Relaxed structures: Im-3m Na(111) on P-3m1 Sc2C(0001)

1 cell of Na(111) on 3 of Sc2C(0001), with [1-10] along [1-100]; the film is strained by −2.7% and −2.7% in the plane and +2.0% along its normal. The learned potential PET-MAD placed the film on the substrate, for up to three pairs of terminations. DFT then relaxed up to 6 Å on each side of the interface, with the rest of the substrate held and the rest of the film rigid, and the same atoms of each slab alone.

The interface (C9Na10Sc18), relaxed in r2SCAN+rVV10:
37
Lattice="0 5.7543 0 -4.9833 -2.8771 0 0 0 40.32" pbc="T T F"
Sc -4.968 0.951 7.087
Sc -1.646 0.951 7.087
Sc -3.307 3.828 7.087
C -3.309 -0.007 8.251
C -4.97 2.87 8.251
C -1.648 2.87 8.251
Sc -4.968 -0.966 9.52
Sc -3.306 1.912 9.52
Sc -1.645 4.789 9.52
Sc -3.322 -1.918 12.541
Sc -1.661 0.959 12.541
Sc 0 3.836 12.541
C -3.322 0 13.776
C 0 0 13.776
C -1.661 2.877 13.776
Sc -1.661 -0.959 15.011
Sc -3.322 1.918 15.011
Sc 0 1.918 15.011
Sc -3.33 0.015 17.986
Sc -0.006 0.007 17.986
Sc -1.675 2.887 17.986
C -1.672 -0.948 19.265
C -3.332 1.93 19.286
C -0.011 1.93 19.266
Sc -3.338 -1.891 20.431
Sc -1.659 0.967 20.43
Sc -0.022 3.838 20.429
Na -3.332 1.913 23.269
Na -1.662 -0.959 23.587
Na -4.973 -0.953 24.252
Na -3.223 1.969 26.426
Na -1.558 4.849 27.254
Na -4.88 -0.904 28.521
Na -3.217 1.975 29.802
Na -1.557 4.851 31.088
Na -4.871 -0.896 32.075
Na -3.203 1.977 33.38

The strained slab of Im-3m Na(111) alone (Na10), relaxed in r2SCAN+rVV10:
10
Lattice="0 5.7543 0 -4.9833 -2.8771 0 0 0 24" pbc="T T F"
Na -3.178 1.983 6.57
Na -1.54 4.844 7.914
Na -4.869 -0.903 8.853
Na -3.214 1.978 10.152
Na -1.551 4.845 11.495
Na -4.879 -0.904 12.571
Na -3.216 1.974 13.852
Na -1.556 4.851 15.138
Na -4.87 -0.896 16.125
Na -3.202 1.977 17.43
